Trigonal GeRu2O6 from first principles

This crystal was derived from PbMn2O6 (P-31m; itself a constructed crystal) by replacing Mn by Ru, then replacing Pb by Ge.

Method
r2SCAN: meta-GGA DFT (our DFT code), gave the structure
HSE06: hybrid DFT (our DFT code), relaxed for itself

Computing times, on virtual CPUs of a shared AMD EPYC server
Method | k-points | One run
r2SCAN (our DFT code) | 8×8×7 | 63 s on 1 CPU
r2SCAN (VASP) | 8×8×7 | not given
SCAN (VASP) | 8×8×7 | not given
HSEsol (our DFT code) | 8×8×7 | 56 s on 8 CPUs
HSE06 (our DFT code) | 8×8×7 | 55 s on 8 CPUs
PBEsol+DMFT (w2dynamics) | 10×10×10 | not given
One run is the wall time to compute the 9-atom cell from scratch, at fixed geometry with those k-points, plus any analysis of its bands, orbitals and charges, which differs between methods. DMFT's k-points and times are for primitive cells, which can have fewer atoms, and one run covers its bands and all the iterations of its loop.

A machine-learned potential finds that this structure, once disturbed, distorts and gains at least 10 meV per atom. r2SCAN tends to overstate a metal's moments. HSE06 tends to make a metal's bands too wide and its moments too large, so a GGA is often nearer to measurement. The density of states is a broadened average over interpolated bands, and can be 20% or more from the value at the Fermi level itself. Bulk GeRu2O6 was computed with parallel spins. At its relaxed geometry under PBEsol, the lower of two antiparallel starts ends within 15 meV per magnetic atom, so the true order is left open. That test may not hold for r2SCAN, which finds much larger moments. A review of the runs doubts the density of states, spin moment per atom and formation energy from SCAN (VASP), as the run may have ended in a false, metastable or unconverged electronic or spin state.

Structure
The crystal is trigonal (P-31m). Its primitive cell in fractional coordinates:
a, b, c = 4.784, 4.784, 4.445 Å; α, β, γ = 90°, 90°, 120°
O 0.3256 0 0.2396
O 0.6744 0 0.7604
O 0 0.3256 0.2396
O 0 0.6744 0.7604
O 0.6744 0.6744 0.2396
O 0.3256 0.3256 0.7604
Ru 0.3333 0.6667 0.5
Ru 0.6667 0.3333 0.5
Ge 0 0 0

Properties
Formation energy (eV/atom): r2SCAN gives −1.248
Spin moment per atom (μB): r2SCAN gives 0.24, HSE06 gives 0.44
Volume per atom (Å³): r2SCAN gives 9.79
Density of states at E_F (states/eV per atom): r2SCAN gives 0.42, HSE06 gives 0.20

It has no band gap in r2SCAN, and the states at the Fermi level are mainly Ru d and O p. It has none in HSEsol or HSE06 either. SCAN in the program VASP disagrees on the density of states at E_F, giving 0.81 states/eV per atom. Local-orbital LDA in the program SIESTA disagrees on the density of states at E_F, giving 0.79 states/eV per atom. Dynamical mean-field theory (PBEsol+DMFT in w2dynamics; U = 4.8 eV and J = 0.62 eV on Ru d; a static U of 8 eV on O p) describes the paramagnet at 600 K. Such results depend on U and J, and some true Mott insulators stay metals. The paramagnet is a metal whose quasiparticles are damped, so its mass enhancement is rough. It has a mass enhancement of 1.8 and unscreened d moments of up to 0.8 μB.

Stability
At 0 K, r2SCAN finds no imaginary vibration at the zone centre, though PBEsol in our DFT code finds it unstable against strain.